Relaxed structures from a DFT study of these cases:
- Ge on Zn's site with added H near the interface of amorphous HfO2 on amorphous InGaZn4O7
- Ge on Zn's site near the interface of amorphous HfO2 on amorphous InGaZn4O7

They can include metastable forms and reference structures, such as a clean host or a free molecule. Learned potentials proposed many of the starting structures, and made any amorphous part.

A periodic cell (Ga11GeHHf40In11O157Zn43, charge +2, net moment 1 μB), relaxed in r2SCAN:
264
Lattice="11 0 0 0 11 0 0 0 26.5684" pbc="T T T"
O 4.416 8.615 0.098
O 2.97 6.466 0.626
O 10.968 7.118 0.556
In 1.48 2.528 0.846
O 6.785 8.974 0.898
O 9.719 9.49 0.898
Zn 0.141 10.801 1.027
Zn 7.312 7.099 1.077
O 6.154 5.542 1.304
Zn 2.849 8.371 1.359
O 1.867 9.977 1.397
Zn 5.857 1.801 1.463
O 1.314 4.49 1.476
O 5.158 10.976 1.523
In 7.986 10.52 1.574
Zn 4.387 5.959 1.944
O 10.831 1.581 2.003
Zn 3.31 0.047 2.156
Zn 10.145 7.902 2.175
O 7.751 1.443 2.295
O 2.588 1.835 2.494
Zn 5.529 9.151 2.45
O 5.319 3.261 2.591
O 8.847 4.115 2.633
Ga 9.261 2.356 2.732
Zn 6.874 4.345 2.679
O 8.388 7.226 2.759
O 4.234 7.805 2.799
Zn 1.423 5.164 3.241
O 3.402 5.436 3.621
O 7.012 9.947 3.586
Zn 0.929 1.814 3.714
O 0.046 6.473 3.663
In 3.67 3.204 3.761
O 10.188 9.132 3.943
O 3.93 10.528 4.03
In 8.991 5.664 4.091
Zn 5.733 0.165 4.425
Zn 8.124 8.589 4.352
O 9.878 1.849 4.479
O 1.656 3.503 4.455
Ga 3.642 7.113 4.473
O 7.037 4.832 4.619
O 2.134 8.299 4.563
Zn 10.019 10.915 4.667
Ga 0.344 7.907 4.789
O 4.973 2.001 5.024
O 1.179 0.248 5.077
Ga 2.647 9.993 5.162
Zn 6.288 3.32 5.446
O 8.182 7.158 5.638
O 4.968 7.371 5.706
O 9.942 4.884 5.843
Zn 0.929 4.601 5.949
Zn 9.441 2.995 6.072
Zn 6.429 6.102 6.053
O 8.842 10.487 6.152
O 2.183 5.992 6.405
O 5.927 10.812 6.474
Ga 1.083 1.25 6.647
O 10.991 7.893 6.593
Zn 4.564 1.28 6.752
O 7.66 2.395 6.788
O 5.241 4.458 6.842
Zn 5.231 8.949 6.792
O 0.307 2.864 6.923
O 3.159 9.435 6.891
Ga 7.599 0.496 7.015
In 9.353 6.484 7.268
Zn 10.046 9.497 7.287
O 2.762 1.092 7.397
Zn 3.605 5.233 7.454
Zn 1.915 7.575 7.573
O 0.188 0.067 7.78
O 7.505 5.498 7.956
In 6.476 3.63 8.389
O 6.187 8.304 8.404
O 5.127 2.001 8.509
Ga 2.548 10.385 8.465
Zn 0.505 3.746 8.703
O 10.546 5.447 8.68
O 9.201 8.33 8.674
O 7.685 0.226 8.865
O 2.454 4.069 8.91
O 3.461 6.83 8.884
O 1.485 8.905 8.991
Zn 3.216 2.305 9.174
Zn 5.683 0.471 9.489
Ga 0.218 0.77 9.485
O 4.15 10.253 9.527
In 6.567 6.415 9.577
Zn 4.477 8.339 9.572
O 10.564 2.409 9.793
In 7.495 9.269 9.849
O 2.042 0.72 9.856
O 5.207 4.84 9.987
In 10.721 8.596 10.123
O 7.213 3.105 10.425
In 3.143 5.436 10.423
Ga 10.069 5.699 10.396
Zn 7.972 1.339 10.584
O 10.552 10.601 10.69
O 8.262 6.043 10.861
O 5.982 7.937 10.923
O 3.905 2.194 11.107
O 0.241 6.903 11.173
O 6.603 10.94 11.171
Zn 5.453 3.405 11.372
O 8.801 8.825 11.443
In 3.455 0.099 11.504
H 0.87 10.344 11.577
Zn 8.231 4.213 11.678
O 10.227 4.364 11.654
Zn 10.656 2.484 11.751
Ge 2.379 8.12 12.049
O 2.076 4.652 12.109
O 3.9 9.12 12.114
O 3.744 6.63 12.201
O 1.609 10.073 12.19
Zn 9.317 10.522 12.237
O 8.98 1.488 12.297
Zn 2.501 2.763 12.296
Zn 8.306 7.295 12.514
Ga 5.163 7.815 12.651
Zn 0.348 5.506 12.894
O 0.936 1.83 13.024
Zn 6.312 10.966 13.106
O 5.143 4.037 13.181
O 4.374 0.549 13.388
O 6.598 6.995 13.481
O 8.213 4.144 13.605
Zn 3.458 5.104 13.57
O 1.614 7.577 13.562
O 9.692 6.65 13.774
O 6.667 1.756 13.935
Ga 8.392 2.325 13.948
O 10.198 9.984 13.862
Zn 0.941 10.98 13.956
Zn 6.479 5.042 14.096
O 3.011 2.965 14.257
Zn 10.797 8.166 14.268
O 7.179 9.661 14.263
O 10.988 4.36 14.6
O 4.581 8.331 14.607
Hf 4.902 2.309 14.72
Zn 4.131 10.304 14.904
Hf 1.174 2.794 15.022
O 2.207 9.873 15.051
O 9.444 1.541 15.213
Hf 9.332 5.305 15.355
O 3.079 5.8 15.354
Hf 8.796 10.299 15.411
Hf 2.598 7.784 15.452
Hf 6.559 7.873 15.543
O 0.999 1.006 15.748
O 7.33 5.925 15.661
O 5.187 3.871 15.977
O 0.67 7.684 16.015
O 4.793 0.812 16.115
O 8.518 8.344 16.087
O 8.298 3.765 16.216
O 10.416 9.905 16.546
O 7.623 0.472 16.56
O 1.948 3.44 16.771
O 5.34 6.63 16.942
O 5.892 9.165 16.977
Hf 1.407 10.41 17.003
Hf 3.463 4.782 17.124
O 9.823 6.022 17.149
Hf 8.833 2.081 17.244
O 2.94 8.835 17.194
Hf 6.69 4.716 17.4
Hf 10.245 8.006 17.492
Hf 5.92 0.139 17.713
O 10.302 3.515 18.077
O 2.11 0.815 18.166
Hf 4.523 7.98 18.202
O 10.276 0.98 18.253
O 7.313 2.893 18.317
O 3.018 6.33 18.318
Hf 0.987 2.388 18.531
O 4.946 4.31 18.468
O 0.491 9.361 18.639
O 7.704 5.847 18.741
O 8.845 8.686 18.883
O 7.557 0.338 19.018
O 4.785 9.938 18.972
O 5.166 1.543 19.223
O 2.359 3.883 19.205
Hf 9.606 5.153 19.198
O 0.277 6.814 19.236
Hf 9.399 10.634 19.593
O 5.672 7.457 19.82
Hf 4.232 3.28 20.081
Hf 1.843 5.709 20.118
Hf 7.25 2.036 20.348
Hf 7.712 7.735 20.282
O 8.689 3.682 20.383
Hf 1.146 8.849 20.441
O 0.671 2.049 20.503
Hf 4.406 0.026 20.576
O 2.447 10.374 20.614
O 10.983 4.705 20.739
O 2.77 7.596 20.654
O 9.04 1.175 20.828
O 9.011 6.436 20.929
O 5.933 3.475 21.098
O 10.915 10.392 21.052
O 3.385 1.734 21.18
O 3.591 5.015 21.201
O 8.397 9.545 21.26
O 6.212 0.555 21.438
Hf 10.056 2.791 21.575
Hf 4.732 7.4 21.677
Hf 1.623 0.802 21.867
O 4.755 9.473 21.877
O 10.996 7.99 22.046
O 6.755 8.009 22.144
O 1.43 5.935 22.316
Hf 10.218 5.937 22.502
O 7.869 2.559 22.644
O 5.778 5.913 22.64
Hf 6.635 10.056 22.713
O 10.86 1.179 22.946
O 1.728 3.197 22.907
Hf 9.952 9.887 22.871
Hf 6.561 4.093 22.982
O 1.594 9.73 23.017
Hf 2.941 4.636 23.133
O 10.325 3.977 23.215
O 8.296 5.501 23.44
O 3.612 7.343 23.366
Hf 1.578 7.705 23.466
O 8.327 10.904 23.541
O 4.638 3.492 23.624
O 2.409 0.979 23.794
O 8.891 8.266 23.762
Hf 7.14 7.099 24.088
O 5.75 0.605 24.22
Hf 0.54 2.478 24.505
O 10.981 6.735 24.476
O 6.102 8.911 24.489
Hf 7.773 1.509 24.65
O 2.467 5.692 24.82
O 10.779 9.719 24.786
Hf 4.086 1.891 24.859
Zn 9.151 4.153 24.912
O 7.202 3.58 24.967
Hf 1.86 10.434 25.031
O 9.558 2.107 25.108
O 5.635 6.116 25.241
O 2.152 8.41 25.292
Hf 3.944 7.15 25.451
O 2.411 2.941 25.566
O 10.995 4.116 25.748
Hf 9.872 8.112 25.653
O 3.688 0.04 25.773
O 8.205 7.022 25.904
O 0.835 0.911 26.05
Hf 5.58 10.193 26.046
O 7.313 0.376 26.294
Zn 5.925 4.397 26.256
O 5.13 2.603 26.387
Hf 1.112 5.652 26.397

A periodic cell (Ga11GeHHf40In11O157Zn43, charge +2, net moment 1 μB), relaxed in r2SCAN:
264
Lattice="11 0 0 0 11 0 0 0 26.5684" pbc="T T T"
O 4.414 8.615 0.075
O 2.964 6.471 0.615
O 10.958 7.125 0.561
In 1.477 2.55 0.846
O 6.776 8.984 0.903
O 9.709 9.5 0.909
Zn 0.117 10.824 1.037
Zn 7.308 7.114 1.094
O 6.149 5.554 1.315
Zn 2.846 8.386 1.332
O 1.868 10 1.319
Zn 5.858 1.811 1.465
O 1.305 4.51 1.47
O 5.154 10.987 1.523
In 7.977 10.533 1.584
Zn 4.38 5.982 1.94
O 10.829 1.6 2.011
Zn 3.299 0.064 2.133
Zn 10.135 7.916 2.183
O 7.755 1.46 2.301
O 2.586 1.855 2.49
Zn 5.526 9.172 2.461
O 5.33 3.262 2.611
Ga 9.261 2.374 2.749
O 8.849 4.135 2.654
Zn 6.875 4.361 2.694
O 8.381 7.251 2.78
O 4.22 7.832 2.785
Zn 1.421 5.194 3.23
O 3.402 5.465 3.623
O 7.007 9.97 3.587
Zn 0.931 1.842 3.718
O 0.049 6.506 3.665
In 3.67 3.225 3.764
O 10.195 9.171 3.938
O 3.917 10.553 4.01
In 8.987 5.691 4.109
Zn 5.713 0.202 4.408
O 1.656 3.538 4.447
Zn 8.13 8.634 4.386
O 9.893 1.875 4.496
Ga 3.647 7.144 4.468
O 7.033 4.858 4.628
O 2.139 8.327 4.578
Zn 10.035 10.942 4.703
Ga 0.342 7.947 4.784
O 1.209 0.291 5.093
O 4.95 2.043 5.059
Ga 2.662 10.02 5.175
Zn 6.285 3.351 5.475
O 8.175 7.19 5.665
O 4.969 7.404 5.704
Zn 0.941 4.653 5.936
O 9.953 4.926 5.855
Zn 9.465 3.033 6.089
Zn 6.435 6.134 6.059
O 8.846 10.473 6.161
O 2.2 6.021 6.448
O 5.91 10.817 6.42
O 10.994 7.939 6.587
Ga 1.12 1.304 6.654
Zn 4.59 1.289 6.792
O 7.678 2.406 6.774
Zn 5.246 8.966 6.813
O 0.353 2.923 6.929
O 5.301 4.528 6.892
O 3.155 9.467 6.914
Ga 7.577 0.493 6.985
In 9.379 6.553 7.289
Zn 10.069 9.541 7.357
O 2.778 1.129 7.463
Zn 3.64 5.279 7.491
Zn 1.909 7.629 7.558
O 0.186 0.154 7.777
O 7.588 5.511 8.026
In 6.543 3.633 8.416
O 6.21 8.327 8.426
O 5.166 2.02 8.529
Ga 2.528 10.415 8.494
Zn 0.637 3.851 8.68
O 10.601 5.501 8.673
O 7.57 0.217 8.806
O 9.291 8.386 8.77
O 2.566 4.114 8.94
O 3.492 6.866 8.953
O 1.436 8.948 8.974
Zn 3.256 2.313 9.192
Ga 0.154 0.917 9.462
Zn 5.688 0.513 9.607
In 6.581 6.459 9.588
Zn 4.514 8.398 9.608
O 4.117 10.299 9.585
O 10.667 2.603 9.811
O 1.945 0.709 9.909
In 7.595 9.303 9.866
O 5.323 4.813 10.037
H 0.948 6.824 10.19
Ga 9.969 5.679 10.342
In 10.792 8.984 10.311
O 7.303 3.026 10.426
O 9.944 10.938 10.403
Zn 8.183 1.271 10.502
In 3.315 5.429 10.493
O 8.244 6.04 10.905
O 0.281 6.959 10.885
O 6.027 7.998 10.953
O 3.945 2.124 11.085
O 6.748 10.938 11.197
Zn 5.533 3.295 11.377
In 3.259 0.032 11.527
O 8.925 8.833 11.522
Zn 8.261 4.158 11.699
O 10.266 4.465 11.691
Zn 10.698 2.559 11.776
O 1.334 9.662 11.903
O 2.111 4.629 12.101
Ge 2.333 8.098 12.06
O 3.845 9.087 12.153
Zn 2.564 2.749 12.272
O 3.883 6.534 12.285
Zn 9.302 10.607 12.308
O 9.038 1.586 12.38
Zn 8.34 7.309 12.546
Ga 5.188 7.816 12.668
O 1.015 1.717 12.931
Zn 0.439 5.439 12.999
Zn 6.313 10.959 13.091
O 5.182 3.95 13.187
O 4.349 0.515 13.347
O 6.646 7 13.487
O 1.566 7.361 13.522
O 8.211 4.139 13.62
Zn 3.502 5.042 13.599
O 9.751 6.611 13.766
Zn 0.967 10.851 13.766
O 10.185 9.971 13.892
O 6.678 1.714 13.99
Ga 8.396 2.326 14.014
Zn 6.481 5.053 14.047
O 3.007 2.934 14.242
Zn 10.806 8.153 14.285
O 7.182 9.661 14.287
O 10.963 4.243 14.594
O 4.612 8.288 14.606
Hf 4.898 2.272 14.728
O 2.201 9.747 14.874
Zn 4.122 10.257 14.859
Hf 1.17 2.675 14.994
O 9.467 1.534 15.275
Hf 9.322 5.256 15.331
O 3.064 5.723 15.379
Hf 2.623 7.707 15.399
Hf 8.799 10.288 15.446
O 1.044 0.86 15.624
O 7.327 5.897 15.649
Hf 6.582 7.855 15.553
O 5.139 3.813 16.013
O 0.702 7.706 16.023
O 4.761 0.744 16.099
O 8.537 8.318 16.086
O 8.266 3.735 16.218
O 7.604 0.462 16.577
O 10.408 9.885 16.597
O 1.911 3.33 16.748
O 5.366 6.612 16.947
Hf 1.424 10.312 16.916
O 5.925 9.136 17.009
O 9.827 5.985 17.107
O 3.007 8.816 17.079
Hf 3.411 4.703 17.155
Hf 8.803 2.069 17.278
Hf 6.668 4.72 17.395
Hf 10.266 7.955 17.506
Hf 5.892 0.112 17.708
O 2.047 0.736 18.108
O 10.291 3.486 18.088
Hf 4.522 7.952 18.188
O 10.242 0.963 18.281
O 7.297 2.913 18.348
O 2.998 6.313 18.304
Hf 0.961 2.321 18.523
O 4.929 4.318 18.483
O 0.618 9.24 18.598
O 7.712 5.854 18.728
O 8.882 8.672 18.903
O 7.525 0.347 19.031
O 4.743 9.921 18.968
O 5.136 1.533 19.213
O 2.352 3.865 19.151
Hf 9.606 5.13 19.186
O 0.222 6.716 19.191
Hf 9.347 10.636 19.615
O 5.665 7.443 19.817
Hf 4.221 3.272 20.085
Hf 1.823 5.69 20.103
Hf 7.709 7.711 20.272
Hf 7.239 2.051 20.368
O 8.683 3.68 20.409
Hf 1.164 8.878 20.45
O 0.675 2.033 20.502
Hf 4.407 0.026 20.577
O 2.752 7.576 20.649
O 2.448 10.389 20.646
O 10.981 4.682 20.746
O 9.022 1.18 20.851
O 9.001 6.419 20.933
O 10.895 10.387 21.032
O 5.914 3.481 21.104
O 3.386 1.732 21.193
O 3.543 4.97 21.204
O 8.368 9.545 21.263
O 6.202 0.557 21.444
Hf 10.066 2.79 21.575
Hf 4.726 7.402 21.677
Hf 1.624 0.816 21.899
O 4.765 9.466 21.868
O 10.992 7.98 22.037
O 6.757 7.988 22.139
O 1.413 5.922 22.321
Hf 10.203 5.933 22.504
O 5.747 5.91 22.639
O 7.831 2.556 22.659
Hf 6.652 10.04 22.695
O 1.684 3.148 22.884
Hf 9.968 9.887 22.882
O 10.844 1.166 22.955
Hf 6.534 4.095 22.997
O 1.54 9.737 23.032
Hf 2.894 4.595 23.132
O 10.302 3.975 23.222
O 8.277 5.501 23.448
O 3.603 7.382 23.364
Hf 1.566 7.698 23.465
O 8.328 10.901 23.542
O 4.61 3.487 23.626
O 2.41 0.962 23.818
O 8.893 8.266 23.762
Hf 7.136 7.104 24.095
O 5.739 0.621 24.236
Hf 0.507 2.473 24.521
O 10.97 6.737 24.483
O 6.115 8.924 24.479
Hf 7.757 1.507 24.642
O 2.454 5.698 24.8
O 10.758 9.738 24.812
Hf 4.08 1.889 24.873
Zn 9.128 4.157 24.919
O 7.181 3.58 24.979
O 9.539 2.112 25.121
Hf 1.848 10.431 25.068
O 5.631 6.117 25.239
O 2.13 8.402 25.297
Hf 3.937 7.147 25.437
O 2.389 2.961 25.546
O 10.977 4.127 25.75
Hf 9.862 8.121 25.662
O 3.684 0.045 25.792
O 8.193 7.036 25.914
Hf 5.58 10.197 26.044
O 0.822 0.93 26.059
O 7.306 0.385 26.301
Zn 5.915 4.405 26.272
O 5.098 2.623 26.407
Hf 1.099 5.666 26.385

A periodic cell (Ga11GeHHf40In11O157Zn43, charge +2, net moment 1 μB), relaxed in r2SCAN:
264
Lattice="11 0 0 0 11 0 0 0 26.5684" pbc="T T T"
O 4.392 8.615 0.132
O 2.95 6.471 0.647
O 10.956 7.109 0.554
In 1.472 2.504 0.851
O 6.781 8.966 0.891
O 9.713 9.486 0.879
Zn 0.151 10.778 1.035
Zn 7.317 7.094 1.081
O 6.155 5.538 1.307
Zn 5.876 1.787 1.439
Zn 2.829 8.364 1.392
O 1.305 4.469 1.483
O 1.842 9.955 1.517
O 5.148 10.97 1.532
In 7.986 10.513 1.565
Zn 4.397 5.983 1.942
O 10.845 1.561 2.015
Zn 3.31 0.039 2.183
Zn 10.155 7.912 2.165
O 7.774 1.433 2.307
Zn 5.53 9.139 2.447
O 2.598 1.836 2.501
O 5.367 3.236 2.596
O 8.876 4.117 2.633
Ga 9.282 2.357 2.729
Zn 6.902 4.349 2.669
O 8.405 7.229 2.759
O 4.235 7.805 2.824
Zn 1.447 5.16 3.235
O 3.425 5.427 3.617
O 7.017 9.94 3.573
Zn 0.955 1.821 3.729
In 3.699 3.204 3.74
O 0.077 6.476 3.664
O 10.216 9.139 3.92
In 9.027 5.671 4.087
O 3.948 10.558 4.057
Zn 8.147 8.601 4.347
Zn 5.76 0.19 4.396
O 9.921 1.872 4.479
O 1.689 3.505 4.461
Ga 3.645 7.095 4.498
O 7.074 4.85 4.607
O 2.161 8.314 4.59
Zn 10.067 10.933 4.618
Ga 0.37 7.921 4.773
O 4.996 2.025 5.026
O 1.195 0.25 5.123
Ga 2.676 10.005 5.186
Zn 6.316 3.341 5.429
O 8.227 7.169 5.638
O 4.998 7.371 5.702
Zn 0.985 4.61 5.942
O 9.995 4.907 5.859
Zn 6.477 6.128 6.034
Zn 9.493 3.017 6.068
O 8.855 10.503 6.072
O 2.242 6.021 6.351
O 5.966 10.832 6.448
O 0.026 7.925 6.585
Ga 1.094 1.251 6.694
Zn 4.587 1.28 6.737
Zn 5.296 8.968 6.743
O 7.704 2.429 6.754
O 5.313 4.502 6.845
O 0.351 2.89 6.949
O 3.228 9.443 6.907
Ga 7.641 0.529 6.962
Zn 10.058 9.545 7.212
In 9.412 6.498 7.269
O 2.791 1.08 7.42
Zn 3.659 5.263 7.417
Zn 1.957 7.598 7.541
O 0.139 0.127 7.841
O 7.602 5.508 7.983
In 6.547 3.655 8.372
O 6.239 8.305 8.358
O 5.194 2.018 8.47
Ga 2.641 10.388 8.495
O 9.186 8.379 8.602
Zn 0.558 3.789 8.717
O 10.667 5.545 8.739
O 7.79 0.268 8.792
O 3.474 6.81 8.847
O 2.519 4.074 8.877
O 1.523 8.936 8.957
Zn 3.287 2.323 9.18
Zn 5.737 0.533 9.505
Ga 0.313 0.818 9.548
Zn 4.53 8.29 9.483
In 6.687 6.445 9.597
O 4.226 10.217 9.581
In 7.489 9.33 9.802
O 2.136 0.723 9.886
O 10.631 2.455 9.852
O 5.312 4.881 10.009
In 10.689 8.725 9.981
O 7.331 3.175 10.396
In 3.27 5.398 10.397
Zn 8.124 1.416 10.475
Ga 10.213 5.791 10.462
O 10.766 10.627 10.806
O 8.398 6.116 10.881
O 5.985 7.967 10.883
O 6.785 0.03 11.08
O 4.029 2.212 11.054
O 0.401 7.128 11.134
Zn 5.568 3.397 11.37
O 8.84 8.884 11.381
In 3.558 0.107 11.528
H 1.078 10.172 11.571
Zn 8.345 4.279 11.678
O 10.381 4.483 11.727
Zn 10.732 2.562 11.812
Ge 2.021 7.871 11.937
O 2.239 4.678 12.103
O 3.675 6.957 12.101
O 1.833 9.838 12.16
Zn 9.389 10.566 12.219
O 9.039 1.53 12.259
Zn 2.692 2.711 12.434
Zn 8.299 7.394 12.532
O 4.771 9.793 12.628
Ga 5.177 7.994 12.658
Zn 6.441 10.808 12.992
O 0.991 1.873 13.064
Zn 0.447 5.49 13.094
O 5.147 4.064 13.151
O 6.567 7.034 13.439
O 3.728 1 13.473
O 8.183 4.098 13.58
Zn 3.495 5.131 13.624
O 1.461 7.363 13.55
O 6.552 1.644 13.782
O 9.634 6.654 13.794
O 10.245 10.002 13.847
Ga 8.291 2.269 13.879
Zn 0.976 0.037 13.954
Zn 6.482 5.081 14.041
Zn 10.727 8.17 14.339
O 7.264 9.591 14.265
O 2.974 3.259 14.406
Zn 4.08 10.327 14.628
Hf 4.834 2.281 14.692
O 10.955 4.369 14.671
O 4.545 8.271 14.696
O 2.166 9.84 14.998
Hf 1.171 2.829 15.072
O 9.351 1.517 15.167
Hf 9.29 5.331 15.401
O 3.085 5.851 15.377
Hf 8.813 10.303 15.412
Hf 2.577 7.811 15.451
O 7.292 5.922 15.636
Hf 6.546 7.869 15.554
O 0.991 1.02 15.763
O 4.804 0.735 16.024
O 5.157 3.852 15.98
O 0.64 7.657 16.03
O 8.537 8.322 16.109
O 8.263 3.776 16.217
O 10.432 9.899 16.525
O 7.606 0.434 16.566
O 1.887 3.463 16.853
O 5.342 6.581 16.985
O 5.91 9.117 17.018
Hf 1.407 10.412 17.007
Hf 3.448 4.773 17.103
Hf 8.793 2.079 17.221
O 9.802 6.018 17.199
O 2.897 8.81 17.202
Hf 6.632 4.697 17.391
Hf 10.234 8.011 17.507
Hf 5.882 0.101 17.689
O 10.25 3.501 18.081
O 2.074 0.825 18.179
O 10.213 0.976 18.249
Hf 4.496 7.945 18.21
O 7.266 2.846 18.296
O 3.004 6.293 18.337
O 4.898 4.269 18.473
Hf 0.936 2.386 18.561
O 0.449 9.403 18.633
O 7.653 5.806 18.746
O 8.825 8.669 18.898
O 4.724 9.919 18.948
O 7.495 0.279 19.027
O 5.123 1.517 19.218
Hf 9.536 5.12 19.218
O 2.302 3.846 19.29
O 0.302 6.884 19.294
Hf 9.364 10.621 19.586
O 5.646 7.451 19.828
Hf 4.188 3.255 20.092
Hf 1.825 5.696 20.136
Hf 7.195 1.994 20.324
Hf 7.678 7.735 20.297
O 8.635 3.647 20.375
Hf 1.094 8.799 20.42
O 0.606 2.024 20.526
O 2.4 10.344 20.586
Hf 4.357 10.994 20.561
O 10.93 4.704 20.746
O 2.75 7.59 20.659
O 8.983 1.143 20.833
O 8.973 6.423 20.93
O 5.9 3.437 21.105
O 10.874 10.359 21.053
O 3.338 1.699 21.178
O 3.594 5.035 21.207
O 8.354 9.527 21.271
O 6.159 0.538 21.443
Hf 9.988 2.758 21.596
Hf 4.697 7.372 21.679
Hf 1.581 0.756 21.85
O 4.712 9.451 21.875
O 10.956 7.978 22.064
O 6.715 7.995 22.159
O 1.406 5.931 22.319
Hf 10.197 5.918 22.496
O 7.868 2.544 22.659
O 5.757 5.891 22.657
Hf 6.578 10.047 22.725
O 1.728 3.234 22.942
Hf 9.897 9.869 22.864
O 10.832 1.162 22.952
Hf 6.543 4.071 22.976
O 1.602 9.72 23.001
Hf 2.948 4.662 23.147
O 10.303 3.956 23.221
O 8.276 5.488 23.437
O 3.58 7.304 23.37
Hf 1.546 7.703 23.468
O 4.625 3.479 23.631
O 8.283 10.886 23.552
O 2.374 0.987 23.781
O 8.848 8.256 23.774
Hf 7.108 7.079 24.093
O 5.72 0.586 24.228
Hf 0.531 2.476 24.498
O 10.961 6.719 24.48
O 6.049 8.889 24.504
Hf 7.758 1.503 24.656
O 2.455 5.682 24.849
O 10.767 9.687 24.757
Hf 4.06 1.883 24.857
Zn 9.133 4.143 24.917
O 7.181 3.572 24.968
Hf 1.835 10.432 24.998
O 9.541 2.092 25.115
O 5.603 6.112 25.258
O 2.142 8.416 25.289
Hf 3.918 7.159 25.466
O 2.393 2.92 25.582
Hf 9.851 8.093 25.646
O 3.655 0.027 25.772
O 10.977 4.103 25.754
O 8.191 6.992 25.905
O 0.819 0.883 26.052
Hf 5.551 10.186 26.054
O 7.276 0.388 26.311
Zn 5.901 4.391 26.256
O 5.106 2.596 26.386
Hf 1.095 5.634 26.408
